Relaxed structures from a DFT study of the reaction Si-N + HF → Si-F + H-N of one molecule with one Si-N bond in amorphous Si4O5N2

They can include metastable forms, forms that only their symmetry keeps from distorting, and reference structures, such as a clean host or a free molecule. Many lattices were held, and may come from another functional. Learned potentials proposed many of the starting structures, and made any amorphous part.

A cell of the film with the gas or its products, at a minimum along the reaction's path (1 F, 1 H, 20 N, 50 O and 40 Si atoms), relaxed in r2SCAN+rVV10:
112
Lattice="11.5754 -0.0399 0.2041 -0.0436 11.2367 -0.0769 0.205 -0.0752 11.602" pbc="T T T"
Si 11.503 6.296 0.247
N 1.194 5.179 0.267
O 4.835 6.046 0.328
O 3.197 8.787 0.253
O 0.682 7.768 0.398
O 8.979 8.026 0.434
O 8.959 1.261 0.542
Si 10.407 0.538 0.714
O 6.318 1.016 0.984
Si 2 8.315 1.222
O 6.089 8.789 1.363
N 10.321 5.991 1.528
Si 2.446 0.11 1.765
Si 4.192 6.032 1.823
Si 1.861 5.423 1.891
Si 9.495 7.498 1.881
O 11.158 3.15 2.016
N 2.7 6.926 1.961
N 1.528 9.822 2.008
O 3.988 11.107 2.008
N 3.299 4.496 2.165
N 11.023 0.381 2.312
Si 5.337 0.837 2.271
N 1.947 1.668 2.439
O 10.526 8.703 2.408
Si 10.738 4.663 2.585
Si 0.223 1.905 2.675
O 4.694 2.261 2.715
O 5.395 6.625 2.744
Si 6.453 7.874 2.654
Si 11.485 9.988 2.742
Si 3.217 2.915 2.947
N 8.124 7.352 2.889
N 0.646 5.314 3.092
O 6.216 0.138 3.414
O 9.676 4.306 3.786
N 6.521 8.764 4.145
O 11.583 10.106 4.357
N 11.456 2.356 4.511
Si 8.07 8.051 4.474
N 2.776 3.098 4.599
O 9.111 9.266 4.592
Si 6.256 10.373 4.601
Si 0.576 5.85 4.721
O 8.699 1.986 4.781
Si 9.89 3.094 4.864
Si 1.158 3.02 5.26
O 10.647 6.488 5.276
Si 10.34 9.962 5.355
N 1.371 7.147 5.503
O 4.971 10.463 5.576
O 7.401 11.039 5.551
O 0.736 4.543 5.663
O 8.135 7.032 5.72
O 10.011 0.142 6.042
Si 8.57 0.877 5.987
O 4.598 1.74 6.116
Si 3.352 2.75 6.195
O 9.85 3.595 6.414
Si 11.344 7.498 6.377
O 10.698 8.952 6.536
N 1.736 2.305 6.715
Si 4.847 0.322 6.83
Si 1.892 7.243 7.138
O 3.827 3.901 7.235
O 2.608 8.676 7.189
Si 8.008 6.697 7.291
N 8.445 1.58 7.536
O 7.192 5.32 7.533
O 3.477 11.12 7.544
O 2.827 6.148 7.786
N 0.286 7.274 7.793
O 6.039 0.424 7.923
Si 9.577 2.857 7.855
O 7.126 7.904 7.881
O 9.402 6.604 8.112
Si 3.444 9.625 8.132
Si 1.049 2.473 8.28
O 4.965 9.114 8.317
O 10.999 2.347 8.412
O 6.34 2.969 8.437
Si 3.024 4.681 8.406
Si 7.053 1.512 8.535
Si 7.229 4.278 8.779
O 8.793 3.817 8.91
Si 5.904 7.966 8.909
N 1.58 3.94 9.019
Si 10.568 7.229 9.1
O 1.61 1.247 9.224
O 5.037 6.643 9.174
O 2.801 9.683 9.588
O 9.873 8.622 9.651
N 3.702 4.681 9.997
O 7.417 1.279 10.099
O 6.59 4.873 10.145
Si 5.107 5.537 10.377
O 11.026 6.357 10.394
O 6.537 8.144 10.387
Si 2.199 4.135 10.663
Si 1.712 1.285 10.836
F 10.604 3.714 11.036
Si 3.53 10.05 10.971
O 5.153 10.267 10.994
Si 9.348 9.237 11.067
O 2.365 2.678 11.334
H 10.943 2.87 11.306
N 7.89 10.172 11.258
Si 7.747 0.632 11.543
O 11.703 1.339 11.493
Si 6.417 9.323 11.461
N 2.631 0.106 11.634
O 10.529 10.226 11.582

A cell of the film with the gas or its products, at a minimum along the reaction's path (1 F, 1 H, 20 N, 50 O and 40 Si atoms), relaxed in r2SCAN+rVV10:
112
Lattice="11.5754 -0.0399 0.2041 -0.0436 11.2367 -0.0769 0.205 -0.0752 11.602" pbc="T T T"
N 1.184 5.169 0.275
O 4.846 6.033 0.34
Si 11.504 6.297 0.256
O 3.21 8.781 0.267
O 0.687 7.767 0.397
O 8.979 8.018 0.436
O 8.955 1.257 0.542
Si 10.419 0.564 0.701
O 6.315 1.007 0.985
Si 2.002 8.316 1.226
O 6.098 8.781 1.373
N 10.326 5.998 1.538
Si 2.454 0.109 1.765
Si 4.191 6.027 1.833
Si 1.859 5.418 1.898
Si 9.498 7.501 1.887
O 11.162 3.156 2.025
N 2.7 6.921 1.962
N 1.523 9.826 1.999
O 3.991 11.096 2.032
N 3.298 4.493 2.173
N 11.011 0.394 2.318
Si 5.339 0.831 2.278
N 1.949 1.665 2.445
O 10.521 8.71 2.41
Si 10.74 4.662 2.588
Si 0.222 1.907 2.672
O 4.696 2.256 2.721
Si 6.458 7.866 2.664
Si 11.478 10.003 2.73
O 5.394 6.621 2.754
N 8.129 7.347 2.898
Si 3.216 2.908 2.953
N 0.646 5.316 3.101
O 6.227 0.134 3.417
O 9.679 4.316 3.797
N 6.528 8.756 4.157
O 11.586 10.109 4.348
N 11.456 2.358 4.516
Si 8.077 8.041 4.485
N 2.777 3.098 4.608
O 9.119 9.253 4.615
Si 6.26 10.368 4.602
Si 0.58 5.852 4.727
O 8.696 1.996 4.789
Si 9.894 3.097 4.866
Si 1.157 3.023 5.265
O 10.659 6.508 5.286
Si 10.353 9.965 5.354
N 1.391 7.142 5.508
O 4.973 10.459 5.575
O 7.405 11.036 5.553
O 0.729 4.544 5.671
O 8.142 7.016 5.729
O 10.014 0.146 6.036
Si 8.572 0.874 5.98
O 4.593 1.734 6.125
Si 3.348 2.745 6.205
O 9.846 3.594 6.426
Si 11.371 7.515 6.38
O 10.733 8.972 6.544
N 1.731 2.308 6.724
Si 4.847 0.314 6.831
Si 1.91 7.237 7.143
O 2.639 8.662 7.19
O 3.826 3.887 7.256
Si 8.034 6.685 7.301
N 8.45 1.571 7.539
O 7.243 5.29 7.546
O 3.49 11.104 7.556
Si 9.591 2.827 7.847
O 2.836 6.138 7.799
N 0.305 7.286 7.798
O 6.045 0.413 7.921
O 7.141 7.879 7.895
O 9.423 6.596 8.13
Si 3.463 9.609 8.145
Si 1.062 2.465 8.298
O 4.984 9.096 8.331
O 11.005 2.345 8.433
O 6.362 2.957 8.437
Si 3.022 4.673 8.424
Si 7.058 1.49 8.541
Si 7.234 4.263 8.796
Si 5.919 7.945 8.923
O 8.823 3.787 8.961
N 1.572 3.941 9.036
Si 10.589 7.245 9.106
O 1.651 1.247 9.223
O 5.062 6.611 9.175
O 2.816 9.661 9.599
O 9.889 8.63 9.659
N 3.701 4.674 10.013
O 7.422 1.271 10.103
O 6.602 4.848 10.164
H 9.743 3.881 10.367
Si 5.111 5.519 10.392
O 11.035 6.355 10.395
O 6.545 8.117 10.404
Si 2.194 4.12 10.681
Si 1.728 1.276 10.843
Si 3.546 10.042 10.979
O 5.17 10.249 10.995
F 10.314 3.786 11.121
Si 9.357 9.238 11.08
O 2.39 2.669 11.345
N 7.892 10.162 11.257
O 11.748 1.283 11.487
Si 6.428 9.307 11.469
N 2.674 0.109 11.636
Si 7.751 0.621 11.553
O 10.523 10.226 11.609

A cell of the film after the reaction (1 F, 1 H, 20 N, 50 O and 40 Si atoms), relaxed in r2SCAN+rVV10:
112
Lattice="11.5754 -0.0399 0.2041 -0.0436 11.2367 -0.0769 0.205 -0.0752 11.602" pbc="T T T"
O 3.086 8.668 0.162
N 1.196 4.939 0.348
O 4.841 5.997 0.326
O 0.635 7.451 0.436
O 8.961 8.028 0.391
O 8.935 1.282 0.521
H 0.658 4.07 0.571
Si 10.396 0.577 0.677
O 6.273 0.995 0.984
Si 1.896 8.191 1.15
O 6.036 8.751 1.343
N 10.219 5.942 1.58
Si 2.415 0.035 1.741
Si 4.198 5.988 1.823
Si 9.468 7.49 1.842
N 2.707 6.876 1.944
N 1.467 9.742 1.934
O 11.14 3.167 2.043
Si 1.871 5.404 1.989
O 3.953 11.05 2.022
N 3.302 4.461 2.215
N 10.98 0.378 2.292
Si 5.302 0.788 2.271
N 1.917 1.62 2.415
O 10.489 8.69 2.37
Si 6.421 7.861 2.643
Si 0.195 1.875 2.672
O 4.665 2.21 2.719
Si 10.657 4.664 2.65
O 5.388 6.592 2.746
Si 11.444 9.972 2.69
Si 3.194 2.858 2.948
N 8.092 7.371 2.854
N 0.605 5.297 3.117
O 6.202 0.118 3.414
O 9.629 4.276 3.852
N 6.481 8.753 4.138
O 11.561 10.109 4.307
Si 8.048 8.069 4.433
N 11.43 2.325 4.515
O 9.072 9.304 4.525
N 2.74 3.048 4.589
Si 6.233 10.36 4.607
O 8.654 1.973 4.82
Si 0.558 5.821 4.75
Si 9.867 3.05 4.902
Si 1.134 2.982 5.265
O 10.631 6.446 5.303
Si 10.312 9.973 5.296
N 1.357 7.135 5.486
O 4.947 10.473 5.578
O 7.375 11.018 5.573
O 0.742 4.512 5.681
O 8.131 7.047 5.672
O 9.996 0.137 6.028
Si 8.545 0.852 6.017
O 4.601 1.761 6.118
Si 3.337 2.744 6.18
O 9.871 3.546 6.45
Si 11.327 7.507 6.353
O 10.644 8.944 6.463
N 1.732 2.276 6.718
Si 4.841 0.339 6.827
Si 1.886 7.29 7.114
O 2.679 8.683 7.097
O 3.802 3.945 7.172
Si 8.018 6.726 7.245
O 7.252 5.325 7.517
O 3.472 11.14 7.543
N 8.45 1.548 7.575
O 2.778 6.179 7.809
N 0.294 7.396 7.768
O 7.098 7.909 7.824
O 6.024 0.448 7.927
Si 9.592 2.819 7.892
O 9.426 6.699 8.038
Si 3.451 9.632 8.096
Si 1.06 2.426 8.287
O 4.974 9.144 8.324
O 6.361 2.998 8.425
Si 3.023 4.704 8.368
O 11.012 2.321 8.455
Si 7.04 1.524 8.55
Si 7.271 4.293 8.77
O 8.822 3.803 8.936
Si 5.913 7.984 8.889
N 1.63 3.891 9.015
Si 10.547 7.387 9.044
O 1.622 1.194 9.211
O 5.038 6.664 9.166
O 2.759 9.646 9.53
O 9.775 8.749 9.572
N 3.747 4.689 9.956
O 7.365 1.294 10.119
O 6.629 4.906 10.126
Si 5.145 5.555 10.36
O 11.007 6.615 10.352
O 6.573 8.142 10.358
Si 2.327 4.027 10.607
Si 1.717 1.217 10.824
Si 3.473 9.957 10.935
Si 9.314 9.265 11.049
O 5.094 10.186 10.994
F 10.864 4.436 11.175
O 2.48 2.585 11.288
N 7.85 10.182 11.279
O 11.748 1.331 11.507
Si 6.396 9.301 11.453
N 2.618 0.029 11.616
Si 7.718 0.638 11.555
O 10.498 10.25 11.565
Si 11.472 5.911 11.733

A cell of the film with the gas or its products, at a minimum along the reaction's path (1 F, 1 H, 20 N, 50 O and 40 Si atoms), relaxed in r2SCAN+rVV10:
112
Lattice="11.6314 -0.2561 0.1706 -0.2457 10.8403 -0.216 0.1691 -0.2202 11.2723" pbc="T T T"
Si 8.279 3.357 0.142
O 3.542 6.353 0.135
O 6.796 9.943 0.205
N 11.225 9.107 0.451
N 8.326 8.127 0.648
O 2.014 8.2 0.841
O 5.277 1.094 0.859
O 7.926 4.768 0.9
O 10.838 0.79 0.983
O 5.404 4.965 1.025
N 2.632 1.938 1.258
O 8.962 2.444 1.303
Si 9.832 8.515 1.324
Si 3.016 7.075 1.492
Si 0.6 8.705 1.514
Si 7.595 9.496 1.58
O 0.106 3.128 1.839
Si 4.101 1.401 1.935
Si 6.736 5.04 1.94
Si 10.377 1.948 1.979
N 10.852 7.459 2.224
Si 1.558 2.64 2.437
O 4.264 7.582 2.419
N 9.087 9.752 2.357
O 2.038 6.32 2.509
O 6.679 6.497 2.641
O 6.45 9.721 2.687
O 4.522 2.649 2.868
N 1.082 9.578 2.859
O 3.773 0.142 2.951
O 6.785 3.929 3.107
O 2.039 3.927 3.32
Si 5.347 6.951 3.46
N 1.419 1.403 3.614
N 10.189 1.417 3.588
Si 2.353 -0.047 3.727
O 6.619 1.405 3.664
O 11.433 5.209 3.688
Si 1.427 5.364 3.662
Si 10.666 6.649 3.714
Si 5.84 2.803 3.766
Si 9.617 -0.186 3.997
Si 6.728 -0.114 4.166
O 4.68 5.653 4.22
O 9.121 6.414 4.193
Si 0.344 9.442 4.435
Si 11.566 1.157 4.637
O 5.91 7.914 4.618
N 10.754 10.362 4.772
N 11.524 7.587 4.902
O 5.24 10.36 4.902
N 8.217 -0.235 5.003
N 1.82 10.134 5.147
O 1.714 5.9 5.194
N 5.415 3.242 5.37
Si 5.382 4.98 5.54
O 6.874 5.597 5.545
Si 8.453 5.854 5.575
O 0.138 2.374 5.743
Si 5.293 8.939 5.684
O 9.122 4.417 5.877
Si 0.773 7.011 5.948
O 3.808 8.486 5.998
O 9.108 1.923 6.395
Si 8.209 0.602 6.51
Si 2.515 9.322 6.5
O 6.742 1.241 6.704
Si 5.421 2.164 6.728
O 8.772 6.869 6.8
O 4.619 5.419 6.899
O 1.505 8.111 6.871
O 6.147 9.072 7.028
O 4.25 1.087 7.078
Si 9.079 3.379 7.099
O 11.3 6.138 7.114
Si 11.561 2.051 7.519
O 11.16 0.483 7.839
Si 10.05 6.949 7.8
N 8.574 -0.32 7.923
O 2.922 10.024 7.927
N 10.496 3.323 8
O 10.317 8.552 8.001
O 1.324 2.723 8.069
N 5.356 3.137 8.095
O 7.893 3.793 8.152
Si 9.942 10.152 8.244
Si 4.518 4.617 8.314
Si 6.866 9.778 8.301
Si 4.254 0.329 8.561
O 2.972 4.671 8.749
O 9.831 5.927 9.08
N 5.91 -0.005 9.208
Si 6.609 3.587 9.156
Si 1.66 3.85 9.2
O 7.407 8.533 9.22
Si 10.501 4.428 9.319
O 0.438 4.866 9.523
N 5.622 5.002 9.588
O 10.168 10.328 9.835
N 3.977 1.297 9.972
O 9.634 3.639 10.441
O 1.407 0.39 10.5
Si 5.688 1.154 10.534
N 6.999 2.501 10.482
O 1.905 3.028 10.548
F 3.774 9.26 10.599
Si 2.518 1.561 10.848
Si 7.251 8.226 10.789
H 3.045 8.805 11.02
Si 5.263 5.764 11.058
O 6.091 7.154 11.084
Si 11.588 -0.435 11.171

A cell of the film with the gas or its products, at a minimum along the reaction's path (1 F, 1 H, 20 N, 50 O and 40 Si atoms), relaxed in r2SCAN+rVV10:
112
Lattice="11.6314 -0.2561 0.1706 -0.2457 10.8403 -0.216 0.1691 -0.2202 11.2723" pbc="T T T"
O 3.539 6.324 0.102
F 2.387 10.72 0.141
Si 8.292 3.369 0.177
O 6.793 9.935 0.155
N 11.176 9.148 0.464
N 8.309 8.119 0.644
O 7.901 4.817 0.827
O 1.944 8.095 0.825
O 5.268 1.111 0.86
O 10.543 0.759 0.99
O 5.398 4.955 1.033
N 2.638 2.09 1.323
Si 9.816 8.5 1.344
O 8.892 2.541 1.431
Si 2.987 7.044 1.457
Si 0.607 8.721 1.472
Si 7.573 9.493 1.561
O 0.071 3.063 1.825
Si 6.746 5.056 1.92
Si 4.08 1.454 1.953
Si 10.306 1.943 2.029
N 10.851 7.463 2.228
O 4.253 7.568 2.379
N 9.044 9.705 2.382
Si 1.525 2.643 2.482
O 2.116 6.206 2.508
O 6.687 6.516 2.603
O 6.406 9.777 2.632
O 4.581 2.686 2.872
N 1.1 9.548 2.852
O 3.785 0.201 2.987
O 6.839 3.957 3.098
Si 5.346 6.957 3.417
O 1.971 3.865 3.452
N 1.375 1.361 3.607
N 10.157 1.383 3.628
Si 2.349 -0.056 3.706
O 6.661 1.428 3.688
O 11.452 5.206 3.686
Si 1.443 5.346 3.685
Si 10.686 6.644 3.712
Si 5.896 2.831 3.764
Si 9.601 -0.232 4.006
Si 6.717 -0.106 4.147
O 4.715 5.668 4.226
O 9.151 6.4 4.221
Si 0.358 9.411 4.42
O 5.96 7.931 4.547
Si 11.545 1.106 4.652
N -0.087 7.818 4.744
N 10.742 10.306 4.771
O 5.238 10.359 4.896
N 8.193 -0.271 4.994
N 1.826 10.119 5.137
O 1.747 5.892 5.205
N 5.479 3.267 5.378
Si 5.428 5.005 5.541
O 6.914 5.625 5.55
Si 8.498 5.828 5.601
Si 5.299 8.909 5.624
O 0.124 2.301 5.768
O 9.138 4.373 5.894
O 3.812 8.405 5.858
Si 0.795 6.983 5.955
O 9.113 1.881 6.417
Si 2.552 9.253 6.426
Si 8.21 0.564 6.492
O 6.75 1.219 6.719
Si 5.458 2.18 6.715
O 4.689 5.409 6.92
O 8.82 6.798 6.861
O 1.537 8.082 6.873
O 4.264 1.101 7.032
O 6.091 9.025 7.014
Si 9.106 3.337 7.12
O 11.352 6.085 7.134
Si 11.577 1.972 7.545
N 8.337 10.425 7.639
Si 10.11 6.876 7.847
O 3.082 9.91 7.845
O 11.161 0.408 7.876
O 1.356 2.637 8.049
N 10.518 3.256 8.026
O 10.359 8.484 8.034
N 5.34 3.076 8.14
O 7.897 3.753 8.158
Si 9.93 10.075 8.24
Si 4.525 4.595 8.319
Si 6.902 9.694 8.251
Si 4.361 0.259 8.431
O 2.965 4.652 8.668
O 9.931 5.847 9.13
N 5.981 -0.05 9.182
Si 6.619 3.561 9.164
Si 1.752 3.715 9.208
O 7.413 8.46 9.19
Si 10.572 4.331 9.366
O 0.499 4.669 9.622
N 5.636 4.967 9.597
O 9.977 10.248 9.844
N 3.975 0.953 10.014
O 1.028 0.657 10.402
O 2.254 2.876 10.447
H 3.968 0.003 10.465
N 7.027 2.465 10.49
O 9.664 3.557 10.471
Si 5.834 1.094 10.556
Si 7.258 8.195 10.769
Si 2.427 1.316 10.992
Si 5.256 5.744 11.058
O 6.068 7.153 11.058
Si 11.392 -0.406 11.176

A cell of the film after the reaction (1 F, 1 H, 20 N, 50 O and 40 Si atoms), relaxed in r2SCAN+rVV10:
112
Lattice="11.6314 -0.2561 0.1706 -0.2457 10.8403 -0.216 0.1691 -0.2202 11.2723" pbc="T T T"
O 3.536 6.32 0.108
Si 8.308 3.359 0.16
O 6.809 9.926 0.184
N 11.18 9.102 0.465
N 8.31 8.094 0.667
O 5.276 1.109 0.826
O 7.919 4.792 0.848
O 1.968 8.135 0.828
O 10.663 0.748 0.99
O 5.408 4.946 1.012
N 2.617 1.954 1.301
O 8.924 2.489 1.38
Si 9.82 8.478 1.352
Si 2.991 7.061 1.456
Si 0.604 8.694 1.488
Si 7.585 9.476 1.582
O 0.085 3.075 1.838
Si 4.082 1.376 1.923
Si 6.744 5.041 1.917
Si 10.341 1.926 2.01
N 10.853 7.438 2.237
O 4.261 7.569 2.378
N 9.062 9.703 2.386
Si 1.545 2.622 2.454
O 2.094 6.249 2.51
O 6.683 6.495 2.615
O 6.424 9.739 2.664
O 4.555 2.623 2.844
N 1.084 9.551 2.855
O 3.789 0.13 2.967
O 6.81 3.927 3.08
O 2.015 3.879 3.378
Si 5.34 6.947 3.42
N 1.402 1.369 3.621
N 10.174 1.381 3.616
Si 2.352 -0.068 3.712
O 6.653 1.406 3.682
Si 5.865 2.8 3.738
O 11.455 5.19 3.7
Si 1.451 5.341 3.671
Si 10.686 6.627 3.723
Si 9.613 -0.228 4.01
Si 6.728 -0.121 4.162
O 4.698 5.65 4.202
O 9.143 6.39 4.217
Si 0.353 9.411 4.428
Si 11.561 1.111 4.65
O 5.92 7.906 4.58
N -0.09 7.815 4.746
N 10.748 10.315 4.782
O 5.247 10.351 4.91
N 8.207 -0.269 5.008
N 1.824 10.114 5.145
O 1.749 5.888 5.199
N 5.442 3.249 5.346
Si 5.402 4.987 5.521
O 6.897 5.593 5.551
Si 8.482 5.814 5.592
Si 5.292 8.911 5.654
O 0.133 2.305 5.77
O 9.139 4.364 5.871
O 3.806 8.447 5.948
Si 0.799 6.985 5.955
O 9.125 1.878 6.431
Si 8.216 0.564 6.509
Si 2.527 9.289 6.476
O 6.76 1.228 6.721
Si 5.463 2.179 6.692
O 8.804 6.79 6.849
O 4.632 5.425 6.883
O 1.523 8.09 6.885
O 4.289 1.096 7.047
O 6.104 9.026 7.032
Si 9.123 3.345 7.11
O 11.343 6.092 7.126
Si 11.578 1.979 7.545
N 8.314 10.447 7.683
Si 10.097 6.887 7.83
O 11.144 0.421 7.885
O 3.004 9.986 7.905
N 10.534 3.276 8.017
O 10.336 8.497 8.014
O 1.358 2.637 8.058
N 5.397 3.143 8.071
O 7.936 3.793 8.157
Si 4.542 4.626 8.294
Si 6.88 9.694 8.288
Si 9.918 10.085 8.256
Si 4.344 0.284 8.479
O 3.007 4.556 8.745
Si 6.649 3.597 9.142
O 9.919 5.869 9.12
N 5.92 -0.079 9.235
Si 1.714 3.698 9.249
O 7.411 8.459 9.213
H 4.011 2.359 9.405
Si 10.571 4.359 9.352
O 0.502 4.723 9.595
N 5.644 4.993 9.581
N 4.056 1.434 9.833
O 9.999 10.239 9.859
O 1.135 0.487 10.381
Si 5.806 1.138 10.535
N 7.037 2.485 10.461
O 2.059 2.821 10.518
O 9.678 3.579 10.462
Si 7.261 8.192 10.792
Si 2.511 1.24 10.932
F 2.957 10.546 11.041
Si 5.255 5.751 11.054
O 6.065 7.155 11.076
Si 11.445 -0.454 11.168

A cell of the film with the gas or its products, at a minimum along the reaction's path (1 F, 1 H, 20 N, 50 O and 40 Si atoms), relaxed in r2SCAN+rVV10:
112
Lattice="11.5754 -0.0399 0.2041 -0.0436 11.2367 -0.0769 0.205 -0.0752 11.602" pbc="T T T"
N 2.384 0.196 0.057
N 1.106 5.176 0.288
Si 11.441 6.319 0.275
O 3.145 8.804 0.301
O 4.766 6.056 0.354
O 0.615 7.789 0.407
O 8.891 1.289 0.544
O 8.91 8.035 0.453
Si 10.349 0.586 0.713
O 6.259 1.012 1.026
Si 1.931 8.335 1.246
O 6.033 8.802 1.389
N 10.249 6.001 1.546
Si 2.382 0.135 1.793
Si 4.115 6.045 1.847
Si 1.785 5.43 1.917
Si 9.417 7.508 1.9
O 11.061 3.179 2.031
N 2.618 6.935 1.977
N 1.442 9.843 2.019
O 3.919 11.114 2.037
N 3.224 4.511 2.19
N 10.932 0.409 2.335
Si 5.264 0.844 2.308
N 1.867 1.705 2.431
O 10.445 8.717 2.428
Si 10.662 4.682 2.622
Si 0.146 1.935 2.68
O 4.619 2.273 2.734
Si 6.383 7.884 2.679
Si 11.395 10.015 2.726
O 5.314 6.645 2.769
N 8.053 7.349 2.912
Si 3.14 2.924 2.97
N 0.57 5.336 3.119
O 6.131 0.152 3.465
O 9.606 4.336 3.832
N 6.466 8.771 4.17
O 11.518 10.103 4.369
N 11.386 2.377 4.524
Si 8.002 8.041 4.501
N 2.705 3.116 4.624
O 9.062 9.242 4.627
Si 6.192 10.377 4.641
Si 0.509 5.867 4.749
H 1.462 10.675 4.658
F 2.284 11.153 4.729
O 8.63 2.011 4.818
Si 9.826 3.112 4.9
Si 1.089 3.032 5.281
O 10.585 6.517 5.313
Si 10.269 9.964 5.386
N 1.313 7.162 5.532
O 4.935 10.433 5.644
O 7.361 11.038 5.568
O 0.661 4.557 5.684
O 8.063 7.021 5.746
O 9.955 0.156 6.045
Si 8.508 0.89 6.012
O 4.52 1.727 6.13
Si 3.275 2.736 6.215
Si 11.293 7.512 6.418
O 9.793 3.596 6.459
O 10.675 8.982 6.572
N 1.653 2.322 6.742
Si 4.772 0.318 6.86
Si 1.845 7.246 7.165
O 2.56 8.678 7.22
O 3.757 3.875 7.272
Si 7.954 6.699 7.321
N 8.389 1.577 7.571
O 7.154 5.317 7.578
O 3.42 11.123 7.603
O 2.777 6.139 7.795
N 0.24 7.28 7.83
O 5.976 0.434 7.942
Si 9.52 2.853 7.897
O 7.076 7.907 7.912
O 9.356 6.618 8.132
Si 3.39 9.624 8.174
Si 0.989 2.476 8.315
Si 2.959 4.677 8.431
O 4.912 9.114 8.355
O 10.936 2.353 8.471
O 6.289 2.978 8.459
Si 6.986 1.514 8.562
Si 7.179 4.277 8.825
Si 5.853 7.966 8.941
O 8.746 3.809 8.974
N 1.506 3.953 9.053
Si 10.517 7.231 9.132
O 1.577 1.259 9.246
O 4.992 6.637 9.195
O 2.745 9.662 9.63
O 9.836 8.625 9.689
N 3.636 4.694 10.022
O 7.332 1.287 10.13
O 6.531 4.867 10.188
Si 5.046 5.539 10.405
O 10.948 6.323 10.421
O 6.483 8.14 10.42
Si 2.139 4.137 10.691
Si 1.661 1.297 10.864
Si 3.476 10.061 11.005
O 5.1 10.27 11.015
Si 9.292 9.254 11.095
N 7.83 10.182 11.276
O 2.334 2.687 11.357
O 11.675 1.33 11.515
Si 6.362 9.329 11.485
Si 7.679 0.642 11.572
O 10.459 10.247 11.622

A cell of the film after the reaction (1 F, 1 H, 20 N, 50 O and 40 Si atoms), relaxed in r2SCAN+rVV10:
112
Lattice="11.5754 -0.0399 0.2041 -0.0436 11.2367 -0.0769 0.205 -0.0752 11.602" pbc="T T T"
N 2.41 0.192 0.056
O 3.154 8.789 0.236
N 1.126 5.177 0.315
Si 11.458 6.311 0.283
O 4.872 6.057 0.386
O 0.635 7.782 0.395
O 8.894 8.006 0.44
O 8.916 1.258 0.534
Si 10.369 0.541 0.663
O 6.276 1.001 0.997
Si 1.963 8.324 1.216
O 6.013 8.797 1.374
N 10.261 5.993 1.555
Si 2.418 0.119 1.788
Si 4.151 6.042 1.849
Si 1.817 5.432 1.935
Si 9.409 7.496 1.891
O 11.1 3.174 2.032
N 2.656 6.936 1.955
N 1.483 9.824 2.001
O 3.95 11.11 2.067
N 3.266 4.517 2.186
N 10.975 0.366 2.273
Si 5.306 0.84 2.292
N 1.904 1.713 2.415
O 10.447 8.704 2.378
Si 0.177 1.891 2.562
Si 10.701 4.684 2.616
O 4.677 2.28 2.685
Si 6.371 7.894 2.674
Si 11.43 9.975 2.706
O 5.318 6.649 2.803
N 8.038 7.348 2.901
Si 3.211 2.937 2.979
N 0.602 5.305 3.122
O 6.216 0.157 3.427
O 9.631 4.286 3.806
N 6.444 8.773 4.176
O 11.498 10.051 4.318
N 11.256 2.151 4.5
Si 7.976 8.016 4.5
N 2.837 3.112 4.634
O 9.042 9.203 4.618
Si 6.206 10.395 4.621
H 11.061 1.191 4.831
Si 0.55 5.597 4.822
O 8.618 1.957 4.854
Si 9.766 3.113 4.914
F 1.509 0.909 4.996
Si 1.255 2.564 5.259
O 10.62 6.268 5.389
Si 10.304 9.852 5.35
O 0.588 4.148 5.493
N 1.354 6.876 5.639
O 4.905 10.585 5.554
O 7.376 10.984 5.594
O 8.069 6.973 5.728
O 9.99 0.064 6.021
Si 8.538 0.817 6.041
O 4.636 1.885 6.285
Si 3.403 2.929 6.271
Si 11.307 7.32 6.433
O 9.723 3.59 6.459
O 10.707 8.809 6.478
Si 4.797 0.394 6.859
N 1.864 2.437 6.867
Si 1.843 7.233 7.242
O 2.468 8.717 7.156
O 3.842 4.148 7.26
Si 7.961 6.665 7.312
N 8.466 1.503 7.602
O 7.183 5.278 7.599
O 3.448 11.126 7.559
O 6.018 0.386 7.941
Si 9.568 2.821 7.902
N 0.233 7.24 7.871
O 7.084 7.885 7.884
O 2.806 6.308 8.086
O 9.362 6.58 8.123
Si 3.366 9.62 8.105
Si 1.09 2.55 8.347
O 4.853 9.003 8.281
O 11.034 2.39 8.4
O 6.348 2.937 8.442
Si 3.03 4.776 8.521
Si 7.033 1.468 8.559
Si 7.231 4.232 8.839
Si 5.85 7.924 8.907
O 8.798 3.761 8.989
N 1.57 4.018 9.111
Si 10.502 7.201 9.144
O 5.11 6.534 9.196
O 1.627 1.302 9.271
O 2.747 9.697 9.577
O 9.796 8.591 9.669
O 7.367 1.262 10.126
N 3.715 4.664 10.106
O 6.611 4.784 10.232
O 10.929 6.307 10.446
O 6.462 8.158 10.385
Si 5.143 5.49 10.452
Si 2.193 4.145 10.747
Si 1.691 1.306 10.879
Si 3.478 10.06 10.958
O 5.101 10.28 10.987
Si 9.277 9.222 11.079
N 7.831 10.16 11.279
O 2.345 2.689 11.408
O 11.691 1.324 11.5
Si 6.349 9.327 11.468
Si 7.702 0.618 11.564
O 10.467 10.216 11.558
